Relaxed structures from a DFT study of Ge on Si's site at the Frank partial of interstitial type in Si (Fd-3m)

They can include metastable forms and reference structures, such as a clean host or a free molecule. Learned potentials proposed many of the starting structures, and made any amorphous part.

The defect in the dipole's cell (GeSi623), relaxed in r2SCAN:
624
Lattice="20.0514 -20.3168 -0.0005 20.2121 20.3168 -0.0013 0 0 15.3992" pbc="T T T"
Si 25.357 -12.391 0.02
Si 18.647 -9.759 0.018
Si 14.114 -9.167 0.003
Si 20.895 -9.01 0.039
Si 14.131 -6.774 0.042
Si 25.559 6.787 0.041
Si 18.796 9.021 0.039
Si 25.578 9.18 0.002
Si 21.045 9.771 0.017
Si 14.336 12.401 0.019
Si 25.371 -10.048 0.058
Si 27.655 -9.517 0.102
Si 27.652 -7.134 0.118
Si 20.919 -6.659 0.078
Si 29.919 -6.561 0.125
Si 23.198 -5.969 0.099
Si 16.366 -5.9 0.067
Si 29.952 -4.171 0.142
Si 23.236 -3.593 0.137
Si 16.379 -3.519 0.118
Si 11.798 -2.813 0.12
Si 18.657 -2.738 0.128
Si 21.033 2.75 0.128
Si 27.891 2.832 0.117
Si 23.311 3.532 0.117
Si 16.449 3.605 0.14
Si 23.325 5.912 0.066
Si 16.492 5.981 0.1
Si 9.775 6.564 0.132
Si 18.771 6.67 0.079
Si 12.04 7.145 0.119
Si 12.037 9.527 0.102
Si 14.321 10.058 0.058
Si 25.52 -2.883 0.162
Si 18.707 -0.366 0.192
Si 20.982 0.378 0.192
Si 14.163 2.895 0.167
Si 9.757 4.166 0.176
Si 25.517 -0.46 0.279
Si 14.173 0.473 0.279
Si 11.913 -0.295 0.425
Si 27.776 0.319 0.421
Si 8.302 -1.339 1.472
Si 31.395 1.354 1.471
Si 6.014 -1.136 1.597
Si 33.682 1.148 1.596
Si 19.75 -19.147 1.749
Si 35.847 -1.945 1.737
Si 33.737 -1.114 1.654
Si 5.955 1.126 1.655
Si 3.846 1.957 1.738
Si 37.815 1.979 1.731
Si 22.09 18.349 1.731
Si 19.944 19.159 1.748
Si 17.561 -15.996 1.835
Si 6.386 -4.769 1.84
Si 8.504 -3.636 1.839
Si 31.188 3.649 1.838
Si 33.306 4.781 1.839
Si 22.132 16.008 1.834
Si 24.118 -16.06 1.869
Si 19.755 -15.204 1.854
Si 13.079 -13.21 1.867
Si 26.441 -13.25 1.944
Si 19.752 -12.873 1.897
Si 15.262 -12.233 1.887
Si 21.986 -12.145 1.919
Si 15.27 -9.876 1.925
Si 10.807 -9.577 1.891
Si 17.499 -9.019 1.946
Si 10.854 -7.197 1.887
Si 33.331 -4.73 1.896
Si 35.626 -4.245 1.868
Si 6.362 4.741 1.898
Si 28.837 7.21 1.887
Si 22.193 9.031 1.946
Si 28.885 9.589 1.89
Si 24.421 9.888 1.924
Si 17.705 12.155 1.918
Si 24.43 12.246 1.886
Si 19.939 12.884 1.896
Si 26.613 13.222 1.865
Si 13.252 13.261 1.944
Si 19.938 15.215 1.853
Si 28.739 -10.437 2.03
Si 22.007 -9.81 1.961
Si 24.282 -9.183 1.985
Si 31 -7.489 2.04
Si 24.301 -6.821 2.021
Si 17.516 -6.657 1.988
Si 26.581 -6.202 2.046
Si 12.975 -6.033 1.971
Si 19.778 -5.882 2.007
Si 12.965 -3.596 2.035
Si 19.809 -3.518 2.049
Si 15.225 -2.737 2.05
Si 24.465 2.75 2.05
Si 19.88 3.53 2.049
Si 26.725 3.61 2.034
Si 19.913 5.894 2.007
Si 26.716 6.047 1.97
Si 13.106 6.209 2.047
Si 22.175 6.669 1.987
Si 15.386 6.828 2.021
Si 8.693 7.5 2.041
Si 15.408 9.192 1.985
Si 17.683 9.82 1.96
Si 10.954 10.448 2.031
Si 26.589 -3.799 2.081
Ge 28.905 -3.141 2.129
Si 22.097 -2.787 2.067
Si 22.122 -0.41 2.124
Si 17.568 0.422 2.124
Si 17.593 2.799 2.068
Si 10.791 3.158 2.136
Si 13.069 3.802 2.083
Si 15.302 -0.341 2.177
Si 24.387 0.354 2.177
Si 28.813 -0.664 2.428
Si 10.877 0.719 2.425
Si 8.828 -0.069 3.335
Si 30.869 0.092 3.338
Si 5.038 -1.927 3.544
Si 34.656 1.94 3.543
Si 32.534 -1.583 3.573
Si 2.883 -1.158 3.647
Si 36.811 1.17 3.645
Si 7.155 1.596 3.575
Si 20.762 -18.343 3.679
Si 36.846 -1.143 3.661
Si 2.847 1.155 3.663
Si 18.932 18.355 3.678
Si 20.832 -16 3.774
Si 23.048 -15.262 3.796
Si 16.466 -15.229 3.766
Si 16.429 -12.907 3.808
Si 23.078 -12.948 3.841
Si 18.642 -12.1 3.826
Si 11.953 -10.235 3.817
Si 9.706 -6.542 3.803
Si 5.183 -4.216 3.756
Si 9.727 -4.152 3.787
Si 32.256 -3.871 3.822
Si 7.445 3.882 3.819
Si 29.965 4.165 3.788
Si 34.51 4.229 3.754
Si 29.986 6.556 3.802
Si 32.12 7.718 3.795
Si 27.738 10.248 3.816
Si 21.05 12.111 3.825
Si 27.783 12.612 3.795
Si 23.263 12.92 3.807
Si 16.615 12.96 3.84
Si 23.227 15.241 3.765
Si 16.646 15.273 3.796
Si 18.862 16.012 3.773
Si 25.357 -12.39 3.87
Si 25.371 -10.047 3.908
Si 18.647 -9.759 3.868
Si 14.114 -9.167 3.853
Si 20.895 -9.01 3.889
Si 14.131 -6.774 3.892
Si 20.919 -6.659 3.929
Si 23.198 -5.97 3.95
Si 16.366 -5.9 3.917
Si 23.325 5.912 3.916
Si 16.492 5.981 3.949
Si 18.771 6.67 3.928
Si 25.559 6.788 3.892
Si 18.796 9.021 3.888
Si 25.578 9.18 3.852
Si 21.045 9.771 3.867
Si 14.321 10.058 3.908
Si 14.336 12.402 3.87
Si 27.656 -9.516 3.952
Si 27.652 -7.133 3.968
Si 29.919 -6.559 3.984
Si 23.236 -3.593 3.992
Si 16.379 -3.519 3.968
Si 25.52 -2.884 4.019
Si 11.798 -2.813 3.97
Si 18.657 -2.738 3.978
Si 18.707 -0.366 4.042
Si 20.982 0.378 4.042
Si 21.033 2.751 3.978
Si 27.89 2.833 3.973
Si 14.163 2.895 4.017
Si 23.311 3.532 3.968
Si 16.449 3.605 3.99
Si 9.757 4.167 4.026
Si 9.776 6.564 3.981
Si 12.04 7.145 3.969
Si 12.037 9.527 3.952
Si 29.952 -4.168 4.052
Si 25.515 -0.46 4.13
Si 14.173 0.473 4.129
Si 11.913 -0.295 4.275
Si 27.77 0.319 4.281
Si 8.302 -1.339 5.322
Si 31.396 1.357 5.324
Si 6.015 -1.136 5.447
Si 33.682 1.149 5.448
Si 33.736 -1.113 5.502
Si 5.955 1.126 5.505
Si 19.75 -19.147 5.599
Si 35.846 -1.945 5.587
Si 3.846 1.957 5.588
Si 37.815 1.98 5.581
Si 22.09 18.349 5.581
Si 19.944 19.159 5.598
Si 24.118 -16.06 5.719
Si 17.561 -15.995 5.685
Si 19.756 -15.203 5.703
Si 13.079 -13.209 5.717
Si 19.753 -12.872 5.747
Si 15.262 -12.232 5.737
Si 10.807 -9.576 5.741
Si 10.854 -7.197 5.737
Si 6.386 -4.769 5.69
Si 33.337 -4.73 5.749
Si 35.631 -4.245 5.72
Si 8.504 -3.636 5.689
Si 31.189 3.652 5.689
Si 6.362 4.741 5.747
Si 33.307 4.782 5.689
Si 28.837 7.211 5.737
Si 28.885 9.59 5.74
Si 24.43 12.246 5.736
Si 19.939 12.884 5.746
Si 26.613 13.222 5.715
Si 19.938 15.215 5.702
Si 22.132 16.008 5.684
Si 26.441 -13.25 5.794
Si 21.988 -12.143 5.769
Si 15.271 -9.875 5.775
Si 22.009 -9.808 5.811
Si 24.284 -9.18 5.835
Si 17.499 -9.019 5.796
Si 17.516 -6.657 5.838
Si 12.975 -6.033 5.82
Si 26.715 6.049 5.821
Si 22.175 6.669 5.837
Si 22.193 9.031 5.795
Si 15.408 9.192 5.835
Si 17.683 9.82 5.81
Si 24.421 9.888 5.774
Si 17.705 12.155 5.768
Si 13.252 13.261 5.794
Si 28.739 -10.437 5.88
Si 31.001 -7.493 5.893
Si 24.305 -6.817 5.871
Si 26.586 -6.198 5.897
Si 19.777 -5.882 5.857
Si 26.623 -3.791 5.931
Si 12.965 -3.596 5.885
Si 19.808 -3.518 5.9
Si 22.094 -2.787 5.92
Si 15.225 -2.737 5.9
Si 24.465 2.75 5.9
Si 17.593 2.799 5.917
Si 19.88 3.53 5.899
Si 26.724 3.613 5.887
Si 13.069 3.802 5.933
Si 19.913 5.894 5.857
Si 13.106 6.209 5.897
Si 15.386 6.828 5.871
Si 8.693 7.5 5.891
Si 10.955 10.445 5.882
Si 28.902 -3.146 5.991
Si 22.121 -0.41 5.975
Si 15.302 -0.341 6.027
Si 17.568 0.422 5.974
Si 24.387 0.353 6.028
Si 10.791 3.158 5.986
Si 28.815 -0.705 6.273
Si 10.877 0.719 6.274
Si 8.828 -0.069 7.185
Si 30.865 0.083 7.183
Si 5.038 -1.927 7.394
Si 32.537 -1.584 7.423
Si 7.155 1.596 7.425
Si 34.657 1.94 7.394
Si 20.762 -18.342 7.528
Si 2.884 -1.158 7.496
Si 36.846 -1.142 7.511
Si 2.847 1.155 7.513
Si 36.811 1.171 7.495
Si 18.932 18.355 7.527
Si 20.832 -16 7.624
Si 23.048 -15.262 7.646
Si 16.466 -15.229 7.616
Si 5.183 -4.216 7.605
Si 9.727 -4.152 7.637
Si 29.965 4.166 7.637
Si 34.511 4.229 7.604
Si 32.12 7.718 7.645
Si 27.783 12.612 7.645
Si 23.227 15.241 7.614
Si 16.648 15.273 7.647
Si 18.863 16.012 7.624
Si 16.43 -12.907 7.658
Si 23.078 -12.948 7.691
Si 25.357 -12.39 7.72
Si 18.642 -12.099 7.676
Si 11.953 -10.235 7.667
Si 18.647 -9.759 7.718
Si 14.114 -9.167 7.703
Si 20.896 -9.009 7.739
Si 14.131 -6.774 7.742
Si 9.706 -6.542 7.652
Si 32.248 -3.87 7.667
Si 7.445 3.882 7.669
Si 29.986 6.556 7.652
Si 25.559 6.789 7.742
Si 18.796 9.021 7.738
Si 25.577 9.18 7.702
Si 21.045 9.771 7.717
Si 27.738 10.248 7.666
Si 21.05 12.111 7.675
Si 14.336 12.401 7.719
Si 23.263 12.92 7.657
Si 16.615 12.959 7.69
Si 25.372 -10.047 7.758
Si 27.656 -9.517 7.802
Si 27.653 -7.134 7.818
Si 20.92 -6.658 7.778
Si 29.917 -6.553 7.83
Si 23.199 -5.969 7.799
Si 16.365 -5.9 7.767
Si 23.242 -3.593 7.839
Si 16.378 -3.519 7.818
Si 11.797 -2.813 7.82
Si 18.656 -2.738 7.829
Si 21.033 2.751 7.828
Si 27.894 2.827 7.819
Si 23.311 3.532 7.818
Si 16.449 3.605 7.839
Si 23.325 5.913 7.766
Si 16.493 5.981 7.799
Si 9.776 6.564 7.831
Si 18.771 6.67 7.778
Si 12.04 7.144 7.819
Si 12.037 9.526 7.803
Si 14.321 10.058 7.758
Si 29.936 -4.155 7.878
Si 25.529 -2.883 7.866
Si 18.707 -0.366 7.892
Si 20.982 0.378 7.892
Si 14.163 2.895 7.867
Si 9.757 4.166 7.876
Si 25.518 -0.461 7.979
Si 14.173 0.473 7.979
Si 11.913 -0.295 8.124
Si 27.779 0.307 8.125
Si 8.302 -1.339 9.172
Si 31.391 1.352 9.171
Si 6.015 -1.136 9.297
Si 33.679 1.148 9.296
Si 19.75 -19.147 9.449
Si 35.847 -1.945 9.436
Si 33.738 -1.113 9.353
Si 5.955 1.126 9.355
Si 3.846 1.957 9.438
Si 37.816 1.98 9.431
Si 22.091 18.349 9.431
Si 19.944 19.159 9.448
Si 17.562 -15.995 9.535
Si 6.386 -4.768 9.54
Si 8.504 -3.636 9.539
Si 31.189 3.648 9.538
Si 33.306 4.781 9.539
Si 22.133 16.008 9.534
Si 24.118 -16.06 9.568
Si 19.756 -15.203 9.553
Si 13.079 -13.21 9.567
Si 26.442 -13.25 9.644
Si 19.753 -12.872 9.597
Si 15.262 -12.233 9.587
Si 21.988 -12.143 9.619
Si 15.271 -9.876 9.625
Si 10.807 -9.577 9.591
Si 17.499 -9.019 9.646
Si 10.854 -7.197 9.587
Si 33.331 -4.729 9.595
Si 35.627 -4.245 9.567
Si 6.362 4.741 9.597
Si 28.837 7.21 9.586
Si 22.193 9.031 9.645
Si 28.885 9.59 9.59
Si 24.42 9.889 9.624
Si 17.706 12.154 9.618
Si 24.43 12.246 9.586
Si 19.94 12.884 9.596
Si 26.613 13.222 9.565
Si 13.251 13.262 9.643
Si 19.94 15.215 9.552
Si 28.739 -10.437 9.73
Si 22.009 -9.808 9.66
Si 24.284 -9.18 9.685
Si 31 -7.489 9.739
Si 24.306 -6.817 9.721
Si 17.516 -6.657 9.688
Si 26.586 -6.198 9.746
Si 12.975 -6.033 9.67
Si 19.778 -5.882 9.707
Si 12.964 -3.596 9.735
Si 19.81 -3.518 9.749
Si 15.224 -2.737 9.749
Si 24.466 2.749 9.749
Si 19.88 3.53 9.749
Si 26.726 3.609 9.734
Si 19.913 5.894 9.706
Si 26.716 6.047 9.67
Si 13.106 6.208 9.747
Si 22.175 6.67 9.687
Si 15.386 6.828 9.721
Si 8.693 7.5 9.741
Si 15.409 9.191 9.684
Si 17.684 9.819 9.66
Si 10.954 10.447 9.73
Si 26.623 -3.79 9.781
Si 28.901 -3.146 9.834
Si 22.098 -2.787 9.767
Si 22.123 -0.41 9.824
Si 17.567 0.422 9.824
Si 17.592 2.799 9.767
Si 10.791 3.158 9.835
Si 13.069 3.801 9.782
Si 15.302 -0.341 9.877
Si 24.389 0.353 9.876
Si 28.815 -0.706 10.125
Si 10.877 0.719 10.124
Si 8.827 -0.069 11.034
Si 30.866 0.081 11.034
Si 5.038 -1.927 11.244
Si 34.655 1.939 11.243
Si 32.538 -1.584 11.273
Si 2.883 -1.158 11.346
Si 36.81 1.171 11.344
Si 7.155 1.596 11.275
Si 20.762 -18.342 11.378
Si 36.846 -1.142 11.36
Si 2.848 1.155 11.362
Si 18.932 18.355 11.377
Si 20.832 -16 11.474
Si 23.048 -15.262 11.496
Si 16.466 -15.229 11.466
Si 16.429 -12.907 11.508
Si 23.078 -12.948 11.541
Si 18.642 -12.099 11.526
Si 11.953 -10.235 11.517
Si 9.706 -6.542 11.502
Si 5.183 -4.216 11.456
Si 9.726 -4.152 11.487
Si 32.249 -3.87 11.516
Si 7.445 3.882 11.519
Si 29.965 4.164 11.486
Si 34.51 4.229 11.454
Si 29.986 6.555 11.501
Si 32.12 7.717 11.495
Si 27.738 10.248 11.515
Si 21.05 12.111 11.525
Si 27.783 12.612 11.494
Si 23.263 12.92 11.507
Si 16.615 12.959 11.539
Si 23.227 15.241 11.465
Si 16.648 15.273 11.493
Si 18.863 16.012 11.472
Si 25.357 -12.39 11.57
Si 25.372 -10.047 11.608
Si 18.647 -9.759 11.567
Si 14.114 -9.167 11.553
Si 20.896 -9.009 11.588
Si 14.131 -6.774 11.592
Si 20.92 -6.658 11.628
Si 23.199 -5.969 11.649
Si 16.365 -5.9 11.616
Si 23.325 5.912 11.616
Si 16.492 5.981 11.649
Si 18.771 6.67 11.628
Si 25.559 6.788 11.59
Si 18.796 9.021 11.588
Si 25.577 9.18 11.551
Si 21.045 9.771 11.567
Si 14.321 10.058 11.607
Si 14.336 12.401 11.568
Si 27.656 -9.517 11.651
Si 27.653 -7.134 11.667
Si 29.917 -6.553 11.679
Si 29.936 -4.155 11.72
Si 23.241 -3.593 11.689
Si 16.379 -3.519 11.667
Si 25.528 -2.883 11.716
Si 11.797 -2.813 11.67
Si 18.656 -2.738 11.677
Si 18.707 -0.366 11.741
Si 20.983 0.378 11.741
Si 21.033 2.751 11.677
Si 27.894 2.826 11.669
Si 14.163 2.895 11.717
Si 23.311 3.532 11.667
Si 16.449 3.605 11.689
Si 9.757 4.166 11.726
Si 9.775 6.564 11.681
Si 12.04 7.144 11.668
Si 12.037 9.526 11.65
Si 25.519 -0.461 11.829
Si 14.173 0.473 11.829
Si 11.913 -0.295 11.974
Si 27.779 0.308 11.975
Si 8.302 -1.339 13.022
Si 31.392 1.351 13.022
Si 6.014 -1.136 13.147
Si 33.679 1.148 13.146
Si 33.738 -1.114 13.203
Si 5.955 1.126 13.205
Si 19.75 -19.147 13.298
Si 35.848 -1.945 13.286
Si 3.846 1.957 13.288
Si 37.815 1.98 13.28
Si 22.09 18.349 13.281
Si 19.944 19.159 13.298
Si 24.118 -16.06 13.418
Si 17.561 -15.996 13.385
Si 19.756 -15.203 13.403
Si 13.079 -13.21 13.416
Si 19.753 -12.872 13.447
Si 15.262 -12.233 13.437
Si 10.807 -9.577 13.44
Si 10.854 -7.197 13.437
Si 6.386 -4.769 13.39
Si 33.338 -4.731 13.44
Si 35.631 -4.245 13.414
Si 8.504 -3.636 13.389
Si 31.189 3.648 13.388
Si 6.362 4.741 13.447
Si 33.306 4.781 13.388
Si 28.837 7.211 13.436
Si 28.885 9.59 13.439
Si 24.43 12.246 13.436
Si 19.939 12.884 13.446
Si 26.613 13.222 13.415
Si 19.938 15.215 13.402
Si 22.132 16.008 13.384
Si 26.441 -13.25 13.494
Si 21.987 -12.143 13.468
Si 15.27 -9.876 13.475
Si 22.009 -9.808 13.51
Si 24.284 -9.181 13.535
Si 17.499 -9.019 13.496
Si 17.516 -6.657 13.537
Si 12.975 -6.033 13.52
Si 26.715 6.048 13.518
Si 22.175 6.669 13.537
Si 22.193 9.031 13.495
Si 15.408 9.192 13.534
Si 17.683 9.82 13.51
Si 24.421 9.888 13.474
Si 17.705 12.155 13.468
Si 13.252 13.26 13.492
Si 28.739 -10.437 13.58
Si 31.001 -7.494 13.585
Si 24.305 -6.817 13.57
Si 26.586 -6.199 13.595
Si 19.778 -5.882 13.556
Si 26.622 -3.791 13.631
Si 12.965 -3.596 13.584
Si 19.808 -3.518 13.597
Si 22.094 -2.787 13.615
Si 15.225 -2.737 13.599
Si 24.465 2.75 13.598
Si 17.593 2.799 13.617
Si 19.88 3.53 13.598
Si 26.724 3.612 13.582
Si 13.069 3.802 13.632
Si 19.913 5.894 13.556
Si 13.106 6.209 13.597
Si 15.386 6.828 13.571
Si 8.693 7.5 13.591
Si 10.955 10.445 13.578
Si 28.901 -3.146 13.676
Si 22.122 -0.41 13.673
Si 15.302 -0.341 13.726
Si 17.568 0.422 13.674
Si 24.388 0.353 13.726
Si 10.791 3.158 13.685
Si 28.816 -0.706 13.976
Si 10.877 0.719 13.974
Si 8.828 -0.069 14.884
Si 30.867 0.08 14.884
Si 5.038 -1.927 15.094
Si 32.539 -1.585 15.123
Si 7.155 1.596 15.124
Si 34.657 1.939 15.092
Si 20.761 -18.343 15.228
Si 2.883 -1.158 15.196
Si 36.846 -1.143 15.211
Si 2.847 1.155 15.212
Si 36.811 1.17 15.194
Si 18.932 18.354 15.227
Si 20.832 -16 15.323
Si 23.048 -15.262 15.346
Si 16.466 -15.229 15.316
Si 5.183 -4.216 15.305
Si 9.727 -4.152 15.337
Si 29.965 4.166 15.335
Si 34.51 4.229 15.304
Si 32.12 7.718 15.344
Si 27.783 12.612 15.344
Si 23.227 15.241 15.315
Si 16.645 15.273 15.345
Si 18.861 16.012 15.323
Si 16.429 -12.907 15.358
Si 23.078 -12.948 15.39
Si 18.642 -12.1 15.375
Si 11.953 -10.235 15.366
Si 9.706 -6.542 15.352
Si 32.258 -3.873 15.36
Si 7.445 3.882 15.369
Si 29.986 6.556 15.351
Si 27.738 10.247 15.365
Si 21.05 12.112 15.374
Si 23.263 12.92 15.357
Si 16.615 12.96 15.39
